Relaxed surfaces of NF3 (I-43m)

Miller indices refer to the conventional cell with roughly a = 7.7 Å. A slab's termination, or an adsorbate's site, needn't be the most stable one. Unless it was free, the lattice is the bulk crystal's, which may come from another functional.

A (310) slab (60 F and 20 N atoms), relaxed in r2SCAN+rVV10 with the first 32 atoms held:
80
Lattice="7.6819 0 0 -3.841 12.1462 0 0 0 25.9732" pbc="T T F"
F 4.895 0.617 10.803
F -1.054 4.67 10.79
F 1.054 0.34 10.942
F 4.895 6.948 11.318
F 2.786 2.618 11.47
F 1.054 6.671 11.457
F 6.627 2.756 11.747
F -1.273 8.383 11.797
N 5.043 8.196 11.891
N -1.202 4.098 12.038
F 5.114 4.192 12.225
F 1.273 10.384 12.464
N 2.639 10.477 12.651
N 1.202 6.379 12.799
F 2.568 6.192 12.892
F 2.786 11.819 12.942
F 4.895 7.905 13.233
F -1.054 11.958 13.219
F 1.054 7.628 13.371
F 1.054 2.089 13.748
F 4.895 1.812 13.886
F 2.786 9.905 13.899
F 2.568 3.525 14.226
F -1.054 10.044 14.176
N 1.202 3.337 14.32
N -1.202 11.386 14.468
F -2.568 11.479 14.655
F 5.114 5.525 14.893
N -1.202 5.619 15.08
N 5.043 1.521 15.228
F 6.409 1.334 15.322
F -1.054 6.961 15.372
F 4.63 5.454 6.8
F 4.593 8.618 7.243
F -1.201 9.618 7.391
F 1.018 4.737 7.62
N 0.749 6.091 7.641
N -1.791 8.398 7.654
N 4.402 4.74 7.961
F 1.966 6.609 8.048
F 5.567 4.004 8.067
F 2.061 9.791 8.193
F 4.469 0.364 8.718
F 0.001 6.209 8.795
F 4.595 5.709 8.923
F -1.923 8.445 9.029
F 6.37 1.126 9.336
F -3.088 11.2 9.257
F 2.264 2.514 9.395
N 5.025 1.276 9.596
N 1.968 9.748 9.568
F 0.758 9.107 9.745
F 2.863 8.741 9.88
N 2.875 3.354 10.305
F -1.272 11.083 10.385
F 1.894 4.306 10.506
N -2.636 11.168 10.565
F 1.053 3.05 15.664
F 4.894 2.769 15.802
F 1.899 5.964 15.827
F 4.104 8.366 15.908
F 1.208 8.796 16.128
F -1.058 5.048 16.328
F 1.895 10.785 16.55
N 0.773 9.985 16.68
F -2.165 9.537 17.013
N 2.36 0.964 17.145
F 3.303 4.935 17.079
N 2.395 5.97 17.124
N 4.392 8.75 17.201
F 1.069 0.546 17.398
F 4.948 7.597 17.72
F 3.097 0.021 17.841
F 1.355 5.398 17.823
F 2.468 2.062 17.972
F 0.797 9.69 18.028
F -0.513 2.955 18.093
F 5.804 1.312 18.267
F 5.156 3.303 18.726
N 6.214 2.446 18.948

A (211) slab (48 F and 16 N atoms), relaxed in r2SCAN+rVV10 with the first 26 atoms held:
64
Lattice="6.6527 0 0 0 10.8639 0 0 0 25.6604" pbc="T T F"
N 1.523 1.701 10.711
N 1.523 9.163 10.711
F 5.17 4.362 10.896
F 5.17 6.502 10.896
F 4.918 1.07 11.075
F 4.918 9.794 11.075
F 0.735 2.561 11.449
F 0.735 8.303 11.449
F 0.265 5.432 11.514
N 4.3 0 11.693
F 2.953 3.941 12.732
F 2.953 6.923 12.732
F 4.918 0 12.928
F 4.7 2.871 13.35
F 4.7 7.993 13.35
N 1.523 0 13.656
N 3.741 3.731 13.847
N 3.741 7.132 13.847
F 0.735 1.07 14.032
F 0.735 9.794 14.032
F 0.482 4.362 14.211
F 0.482 6.502 14.211
F 2.953 2.871 14.586
F 2.953 7.993 14.586
F 2.482 0 14.65
N 6.518 5.432 14.829
F 5.054 3.998 7.025
F 5.054 6.866 7.025
F 6.355 2.302 7.112
F 6.355 8.561 7.112
F 2.466 1.069 7.185
F 2.466 9.795 7.185
N 3.289 0 7.468
F 2.04 4.361 7.684
F 2.04 6.503 7.684
N 5.772 3.247 7.933
N 5.772 7.617 7.933
F 4.771 2.51 8.538
N 1.909 5.432 8.547
F 4.771 8.354 8.538
F 3.274 0 8.857
F 3.138 5.432 9.18
F 0.716 1.453 9.619
F 0.716 9.411 9.619
F 2.453 2.572 10.174
F 2.453 8.292 10.174
N 5.959 5.432 10.52
F 5.541 2.621 16.027
F 5.541 8.242 16.027
F 0.491 5.432 16.061
F 0.903 2.427 16.726
F 0.903 8.437 16.726
N 3.376 5.432 16.762
N 6.293 1.919 16.955
N 6.293 8.945 16.955
F 3.438 1.07 17.17
F 4.681 5.432 17.212
F 3.438 9.794 17.17
F 2.846 4.36 17.452
F 2.846 6.504 17.452
N 2.658 0 17.565
F 5.946 2.553 18.128
F 5.946 8.31 18.128
F 2.856 0 18.929

A (530) slab (96 F and 32 N atoms), relaxed in r2SCAN+rVV10 with the first 48 atoms held:
128
Lattice="7.6819 0 0 -3.841 22.3965 0 0 0 24.2932" pbc="T T F"
F 2.786 2.977 10.42
F 1.054 10.43 10.412
N 1.202 14.824 10.417
N 2.639 7.492 10.497
F 4.895 10.13 10.487
F 2.568 14.621 10.467
F 6.627 3.052 10.72
F 1.273 7.543 10.7
F 2.786 0.901 10.939
F 1.273 18.806 10.958
F 6.627 0.976 11.239
N 1.202 11.525 11.242
F 2.568 11.728 11.191
F 1.054 15.919 11.246
F 4.895 16.219 11.171
N 2.639 18.857 11.161
F 4.895 5.16 11.73
N 5.043 9.554 11.734
F 2.786 20.103 11.737
N 6.479 2.222 11.814
F 1.054 4.86 11.805
F -1.273 9.351 11.785
F 5.114 2.273 12.017
F -1.054 20.178 12.037
F 5.114 13.536 12.276
F 2.786 18.027 12.256
F 6.409 6.458 12.508
F 1.054 10.949 12.488
N -1.202 13.587 12.479
N 5.043 6.255 12.559
F 4.895 10.649 12.563
F -1.054 18.102 12.556
F -2.786 22.287 13.047
F 2.568 4.082 13.102
N 1.202 4.285 13.052
F -1.054 14.834 13.054
N -1.202 19.349 13.132
F 1.054 21.987 13.122
F -2.568 19.4 13.335
F 2.786 14.909 13.355
F 1.273 8.266 13.593
F -1.054 12.758 13.573
F 2.568 1.188 13.826
F 4.895 5.679 13.806
N 2.639 8.317 13.796
N 1.202 0.985 13.876
F 1.054 5.379 13.881
F 2.786 12.833 13.874
F 4.534 3.515 7.038
F 2.115 17.257 7.102
F 1.892 21.754 7.105
F 4.21 5.609 7.357
F 1.063 10.695 7.393
N 2.15 11.543 7.429
F 1.092 5.664 7.483
F 5.206 8.515 7.82
F -2.61 21.008 7.814
N 0.009 4.936 7.942
F 0.779 18.724 7.905
F 2.892 19.072 7.929
F 0.537 3.663 8.014
N 3.971 4.386 7.952
F 3.062 10.795 8.142
N 5.282 0.077 8.191
N 1.965 18.08 8.197
F 6.262 1.04 8.316
N 6.203 7.761 8.398
F -1.57 11.826 8.406
F 1.745 12.473 8.377
F -0.593 8.735 8.803
F 2.196 1.508 8.974
F 4.916 4.377 8.959
F -1.232 13.846 9.036
N -2.265 20.363 8.984
F 4.394 16.705 9.148
F 1.06 15.4 9.168
F -0.97 20.812 9.179
F 1.75 21.621 9.239
F -0.019 5.298 9.275
F 2.768 8.229 9.338
F 4.57 12.905 9.428
N -1.757 12.652 9.496
F 5.618 7.395 9.603
F -1.285 16.984 9.847
N 3.173 1.746 9.919
F -2.96 21.098 9.922
F 2.805 6.203 10.025
N -2.592 17.211 10.23
N 1.249 20.995 14.063
F 2.805 9.606 14.27
N 3.173 14.063 14.374
F 0.881 17.11 14.371
F 2.556 21.221 14.446
F 5.618 8.415 14.691
N 5.924 3.156 14.796
F 4.569 2.904 14.865
F 2.768 7.579 14.954
F -0.018 10.511 15.018
F 1.06 0.409 15.125
F -2.089 16.584 15.056
F 2.871 17.393 15.116
F 0.552 21.5 15.145
F 6.448 1.962 15.255
F 4.916 11.431 15.334
F 2.196 14.301 15.319
N 1.576 17.843 15.31
F -0.594 7.073 15.49
F 1.743 3.337 15.917
F 6.113 3.982 15.886
N 6.203 8.048 15.895
F -1.414 14.77 15.978
N -2.397 15.731 16.103
N -1.876 20.125 16.095
F 3.062 5.013 16.152
N 3.977 11.429 16.346
F 0.526 12.15 16.279
N 0.007 10.874 16.35
F -0.949 19.133 16.362
F -3.063 19.482 16.387
F 5.205 7.295 16.474
F 1.23 17.197 16.479
F 1.095 10.154 16.812
N 2.148 4.267 16.864
F 1.063 5.116 16.9
F 4.208 10.202 16.937
F -1.948 16.451 17.189
F -1.727 20.947 17.192
F 4.553 12.292 17.259

A (411) slab (72 F and 24 N atoms), relaxed in r2SCAN+rVV10 with the first 38 atoms held:
96
Lattice="10.8639 0 0 -5.4319 11.5229 0 0 0 24.5071" pbc="T T F"
F 1.491 2.136 10.081
F 9.373 2.136 10.081
N 5.432 3.763 10.581
F 4.362 4.624 10.729
F 6.502 4.624 10.729
F 5.432 0.299 10.805
F -1.07 4.916 10.832
F 1.07 4.916 10.832
F 2.561 0.623 11.151
F 8.303 0.623 11.151
N 0 5.678 11.258
N 1.701 1.681 11.368
N 9.163 1.681 11.368
F 5.432 3.111 11.799
F 2.561 2.641 11.865
F 8.303 2.641 11.865
F 3.941 7.257 11.892
F 6.923 7.257 11.892
N 0 8.884 12.392
F -1.07 9.745 12.539
F 1.07 9.745 12.539
F 0 5.42 12.615
F -4.362 10.037 12.643
F 4.362 10.037 12.643
F 2.871 5.744 12.962
F 7.993 5.744 12.962
N 5.432 10.799 13.069
N 3.731 6.802 13.179
N 7.132 6.802 13.179
F 0 8.232 13.609
F 3.941 0.856 13.703
F 6.923 0.856 13.703
F -2.871 7.762 13.675
F 2.871 7.762 13.675
N 0 2.483 14.203
F -1.07 3.344 14.35
F 1.07 3.344 14.35
F 5.432 10.541 14.426
F 3.573 3.695 6.276
F 7.291 3.695 6.276
F 2.46 2.054 7.087
F 8.403 2.054 7.087
N 3.673 2.699 7.228
N 7.191 2.699 7.228
N 0 4.682 7.322
F -1.071 5.421 7.79
F 1.071 5.421 7.79
F 4.361 6.267 8.108
F 6.502 6.267 8.108
F 0 3.612 8.193
N 5.432 7.139 8.171
F -2.142 8.916 8.209
F 2.142 8.916 8.209
F -4.363 11.315 8.231
F 4.363 11.315 8.231
F 3.475 3.411 8.393
F 7.389 3.411 8.393
N 5.432 10.583 8.704
F 4.36 0.163 8.952
F 6.503 0.163 8.952
N 5.432 0.822 9.529
F 5.432 7.482 9.509
N -1.797 8.842 9.545
N 1.797 8.842 9.545
F -1.963 7.496 9.799
F 1.963 7.496 9.799
F 5.432 10.928 10.047
F -2.917 9.381 10.149
F 2.917 9.381 10.149
F 4.364 3.815 14.419
F 6.5 3.815 14.419
F -2.566 10.822 14.708
F 2.566 10.822 14.708
N 3.732 0.343 14.969
N 7.132 0.343 14.969
N 5.432 3.879 15.288
F 0 1.833 15.421
F 2.873 1.281 15.509
F 7.99 1.281 15.509
N 5.432 7.958 15.588
F -2.258 5.715 15.707
F 2.258 5.715 15.707
F 5.432 2.601 15.826
F 5.432 6.645 16.02
F 4.361 8.48 16.285
F 6.503 8.48 16.285
F -1.071 8.917 16.275
F 1.071 8.917 16.275
F 2.817 4.025 16.899
F 8.047 4.025 16.899
N -2.011 5.148 16.941
N 2.011 5.148 16.941
F 0 7.265 17.118
N 0 8.651 17.103
F -2.733 5.976 17.775
F 2.733 5.976 17.775

A (100) slab (36 F and 12 N atoms), relaxed in r2SCAN+rVV10 with the first 16 atoms held:
48
Lattice="7.6819 0 0 0 7.6819 0 0 0 22.3339" pbc="T T F"
F 2.786 1.273 10.301
F 1.273 2.786 10.301
F 6.409 4.895 10.301
F 4.895 6.409 10.301
N 2.639 2.639 10.449
N 5.043 5.043 10.449
F 6.627 1.054 10.52
F 1.054 6.627 10.52
F 2.786 2.786 11.814
F 4.895 4.895 11.814
N 6.479 1.202 11.885
N 1.202 6.479 11.885
F 5.114 1.054 12.033
F 6.627 2.568 12.033
F 1.054 5.114 12.033
F 2.568 6.627 12.033
F 2.627 1.113 6.307
F 1.113 2.627 6.307
F 6.569 5.055 6.307
F 5.055 6.569 6.307
N 1.262 1.262 6.467
F 5.834 1.847 6.465
F 1.847 5.834 6.465
N 6.42 6.42 6.467
N 5.221 2.461 7.546
N 2.461 5.221 7.546
F 1.125 1.125 7.832
F 6.557 6.557 7.832
F 4.799 1.371 8.278
F 6.311 2.883 8.278
F 1.371 4.799 8.278
F 2.883 6.311 8.278
F 2.47 0.958 14.056
F 0.958 2.47 14.056
F 6.724 5.212 14.056
F 5.212 6.724 14.056
F 4.966 2.716 14.502
F 2.716 4.966 14.502
N 1.38 1.38 14.788
N 6.302 6.302 14.788
F 1.994 1.994 15.869
N 5.103 2.579 15.867
N 2.579 5.103 15.867
F 5.688 5.688 15.869
F 4.954 1.214 16.027
F 6.468 2.728 16.027
F 1.214 4.954 16.027
F 2.728 6.468 16.027

A (321) slab (60 F and 20 N atoms), relaxed in r2SCAN+rVV10 with the first 32 atoms held:
80
Lattice="6.6527 0 0 -2.2176 16.5948 0 0 0 24.2394" pbc="T T F"
N 5.959 2.072 10.09
F 2.482 14.851 10.173
F 0.265 6.351 10.407
F 0.482 9.249 10.535
F 2.7 2.622 10.566
F 5.17 1.087 10.652
N -0.694 5.411 10.732
F 2.7 4.723 10.971
F -1.482 13.156 11.088
N 3.741 9.112 11.25
N 2.083 3.556 11.375
F 2.953 7.99 11.417
F 0.265 11.989 11.492
F 5.17 6.117 11.62
F -1.482 16.085 11.651
F 2.953 10.091 11.822
N -0.694 12.74 12.143
F 4.7 8.924 12.226
F 2.482 0.424 12.46
F 2.7 3.323 12.588
F 2.7 13.29 12.619
F -1.482 11.755 12.705
N -0.694 16.08 12.785
F 2.7 15.392 13.024
F 0.735 7.229 13.141
N 5.959 3.185 13.303
N 2.083 14.224 13.428
F 5.17 2.063 13.47
F 2.482 6.062 13.545
F 0.735 0.19 13.673
F 0.735 10.158 13.704
F 5.17 4.165 13.875
F -1.81 14.765 6.407
F -0.665 16.369 7.24
F 1.839 2.626 7.259
N -1.926 15.803 7.309
N 1.891 3.992 7.426
F 3.95 7.125 7.351
F 2.87 12.898 7.67
F 3.136 4.156 7.995
F 3.019 8.853 8.21
N 3.443 11.746 8.174
F 4.786 12.072 8.157
F 1.056 4.169 8.521
N 3.422 7.572 8.544
F -1.865 15.135 8.514
F 2.213 6.906 8.584
F -0.543 8.832 8.702
F 0.596 10.634 8.907
F 5.206 2.434 8.99
N 1.544 15.095 9.19
F 0.732 13.983 9.301
F 0.309 1.324 9.502
F 3.149 11.851 9.517
F 5.173 5.413 9.595
N -0.32 9.865 9.596
F 0.764 16.065 9.788
N 1.603 6.925 14.17
F 0.265 3 14.28
F 2.7 13.992 14.643
F 4.727 7.502 14.724
F 2.504 10.859 14.682
F 0.84 6.05 14.92
N 1.164 10.629 14.925
F 0.655 11.917 14.916
F 5.015 9.589 15.108
F 2.805 1.434 15.17
N -1.247 14.484 15.479
F 4.484 0.198 15.658
N 4.551 8.44 15.721
F 0.087 14.73 15.758
F 3.028 4.26 15.926
N 3.862 1.365 16.056
F -1.484 13.345 16.222
F -1.87 15.448 16.244
F 4.907 4.999 16.64
F -1.055 8.139 16.571
N 3.598 4.84 17.042
F 3.121 6.137 16.954
F 3.226 0.961 17.214

A (111) slab (60 F and 20 N atoms), relaxed in r2SCAN+rVV10 with the first 32 atoms held:
80
Lattice="10.8639 0 0 5.4319 9.4084 0 0 0 23.7552" pbc="T T F"
N 5.432 3.136 10.025
F 8.303 4.794 10.425
F 13.425 4.794 10.425
F 10.864 9.23 10.425
F 4.362 2.518 10.642
F 6.502 2.518 10.642
F 5.432 4.372 10.642
F 9.794 2.34 10.895
F 11.934 2.34 10.895
F 6.923 7.312 10.895
F 14.805 7.312 10.895
F 7.993 9.165 10.895
F 13.735 9.165 10.895
N 10.864 1.964 11.683
N 7.132 8.427 11.683
N 14.595 8.427 11.683
N 10.864 6.272 12.243
F 10.864 2.957 12.642
F 7.993 7.93 12.642
F 13.735 7.93 12.642
F 9.794 5.655 12.86
F 11.934 5.655 12.86
F 10.864 7.508 12.86
F 3.941 1.04 13.113
F 6.923 1.04 13.113
F 2.871 2.893 13.113
F 7.993 2.893 13.113
F 4.362 5.476 13.113
F 6.502 5.476 13.113
N 3.731 2.154 13.901
N 7.132 2.154 13.901
N 5.432 5.1 13.901
F 3.861 0.994 6.43
F 7.003 0.994 6.43
F 2.791 2.847 6.43
F 8.073 2.847 6.43
F 4.362 5.568 6.43
F 6.502 5.568 6.43
N 3.699 2.136 7.189
N 7.165 2.136 7.189
N 5.432 5.137 7.189
N 0 0 7.733
F 2.903 1.676 8.219
F 7.96 1.676 8.219
F 5.432 6.056 8.219
F 10.864 1.236 8.351
F 6.502 8.791 8.351
F 15.226 8.791 8.351
F 9.387 4.185 8.682
F 12.341 4.185 8.682
F 8.318 6.037 8.682
F 13.41 6.037 8.682
F 9.795 8.595 8.682
F 11.933 8.595 8.682
N 9.171 5.295 9.476
N 12.557 5.295 9.476
N 10.864 8.227 9.476
N 0 0 14.651
F 2.87 1.657 14.858
F 7.994 1.657 14.858
F 5.432 6.095 14.858
F 10.864 1.237 15.267
F 6.503 8.79 15.267
F 15.225 8.79 15.267
F 9.332 4.151 15.389
F 12.396 4.151 15.389
F 8.261 6.006 15.389
F 13.466 6.006 15.389
F 9.793 8.659 15.389
F 11.935 8.659 15.389
N 9.202 5.313 16.125
N 12.526 5.313 16.125
N 10.864 8.191 16.125
N 5.432 3.136 16.745
F 8.448 4.878 17.197
F 13.279 4.878 17.197
F 10.864 9.061 17.197
F 4.362 2.518 17.36
F 6.502 2.518 17.36
F 5.432 4.372 17.36
